Relaxed point defects in Hf3Al3C5 (P63/mmc)

Each is one defect in a periodic cell, named by the atoms that it adds and removes. Nearby atoms may have rearranged, and its site needn't be the most stable one. Unless it was free, the lattice is the bulk crystal's, which may come from another functional.

Si in place of one C atom (Al42C69Hf42Si), relaxed in PBEsol:
154
Lattice="-8.2684 -2.8643 0 6.6147 -5.7285 0 0 0 27.2572" pbc="T T T"
C -1.655 -6.679 1.301
C 1.662 -6.679 1.293
C -6.61 -3.82 1.301
C -3.307 -3.819 1.291
C -0.001 -3.828 1.293
C 3.3 -3.814 1.293
C -1.657 -0.958 1.301
Hf 0.051 -7.611 2.511
Hf -4.945 -4.785 2.526
Hf -1.652 -4.754 2.526
Hf 4.912 -4.743 2.511
Hf -0.002 -1.967 2.511
Hf -3.325 -1.918 2.526
Hf 1.654 -4.774 2.565
C -3.348 -5.692 4.035
C 0.015 -5.668 4.038
C 3.248 -5.746 4.038
C -1.665 -2.918 4.035
C 1.699 -2.907 4.038
C -4.909 -2.848 4.035
Si 0 0 4.18
Al 1.612 -6.68 4.82
Al 3.325 -3.857 4.82
Al -3.307 -3.819 4.812
Al 0.024 -3.785 4.82
Al -1.66 -6.376 4.878
Al -6.346 -3.967 4.878
Al -1.916 -1.114 4.878
Al 0 0 6.635
C 1.645 -6.681 6.849
C -3.307 -3.819 6.847
C 0.006 -3.813 6.849
C 3.309 -3.827 6.849
C -1.657 -6.657 6.873
C -6.591 -3.83 6.873
C -1.675 -0.97 6.873
Al -3.321 -5.725 6.999
Al 0.004 -5.719 6.993
Al 3.297 -5.729 6.993
Al -4.951 -2.855 6.999
Al -1.65 -2.878 6.999
Al 1.66 -2.873 6.993
Al -1.654 -6.729 8.87
Al 1.652 -6.681 8.89
Al -6.654 -3.796 8.87
Al -3.307 -3.819 8.887
Al 0.002 -3.819 8.89
Al 3.307 -3.821 8.89
Al -1.614 -0.932 8.87
C -3.305 -5.733 9.531
C -0.004 -5.732 9.535
C 3.313 -5.73 9.535
C -4.966 -2.864 9.531
C -1.651 -2.86 9.531
C 1.652 -2.859 9.535
C 0 0 9.629
Hf -0.005 -7.64 11.1
Hf -4.968 -4.771 11.088
Hf -1.653 -4.781 11.088
Hf 1.654 -4.774 11.1
Hf 4.966 -4.777 11.1
Hf -3.302 -1.905 11.088
Hf 0.001 -1.904 11.1
C -1.653 -6.682 12.304
C 1.657 -6.682 12.299
C -6.614 -3.82 12.304
C -3.307 -3.819 12.292
C -0.001 -3.823 12.299
C 3.304 -3.816 12.299
C -1.655 -0.955 12.304
Hf -3.308 -5.728 13.639
Hf 0.001 -5.73 13.645
Hf 3.308 -5.727 13.645
Hf -4.96 -2.864 13.639
Hf -1.654 -2.865 13.639
Hf 1.652 -2.864 13.645
Hf 0 0 13.652
C 0.002 -7.639 14.987
C -4.965 -4.775 14.979
C -1.65 -4.776 14.979
C 1.654 -4.774 14.988
C 4.961 -4.772 14.987
C -3.307 -1.905 14.979
C -0.001 -1.91 14.987
Hf -1.653 -6.679 16.202
Hf 1.657 -6.69 16.196
Hf -6.611 -3.821 16.202
Hf -3.307 -3.819 16.185
Hf -0.007 -3.819 16.196
Hf 3.311 -3.813 16.196
Hf -1.657 -0.957 16.202
C -3.309 -5.72 17.688
C -4.953 -2.868 17.688
C -1.661 -2.87 17.688
C -0.009 -5.73 17.754
C 3.313 -5.736 17.754
C 1.657 -2.855 17.754
C 0 0 17.753
Al 0.028 -7.656 18.413
Al -4.934 -4.757 18.423
Al -1.682 -4.759 18.423
Al 1.654 -4.774 18.399
Al 4.963 -4.741 18.413
Al -3.306 -1.942 18.423
Al -0.029 -1.924 18.413
Al -0.001 -5.728 20.325
Al 3.307 -5.729 20.325
Al 1.654 -2.864 20.325
Al 0 0 20.331
C 0 -7.638 20.424
C -4.961 -4.774 20.43
C -1.654 -4.774 20.43
C 1.654 -4.774 20.416
C 4.961 -4.774 20.424
C -3.307 -1.91 20.43
C 0 -1.91 20.424
Al -3.308 -5.729 20.515
Al -4.962 -2.864 20.515
Al -1.653 -2.864 20.515
Al -0.027 -7.62 22.427
Al -4.988 -4.791 22.437
Al -1.626 -4.789 22.437
Al 1.654 -4.774 22.415
Al 4.959 -4.806 22.427
Al -3.308 -1.877 22.437
Al 0.029 -1.895 22.427
C -3.306 -5.737 23.104
C -4.969 -2.861 23.104
C -1.647 -2.859 23.104
C 0.009 -5.728 23.168
C 3.302 -5.722 23.168
C 1.65 -2.872 23.168
C 0 0 23.166
Hf -3.307 -3.819 24.638
Hf -1.654 -6.689 24.657
Hf 1.651 -6.678 24.65
Hf -6.619 -3.816 24.657
Hf 0.006 -3.82 24.65
Hf 3.304 -3.824 24.65
Hf -1.649 -0.952 24.657
C -0.002 -7.639 25.879
C -4.957 -4.772 25.869
C -1.657 -4.771 25.869
C 1.654 -4.774 25.88
C 4.963 -4.775 25.879
C -3.308 -1.914 25.869
C 0.001 -1.907 25.879
Hf -3.303 -5.725 27.209
Hf -0.002 -5.725 27.216
Hf 3.306 -5.732 27.216
Hf -4.96 -2.87 27.209
Hf -1.659 -2.862 27.209
Hf 1.657 -2.864 27.216
Hf 0 0 27.232
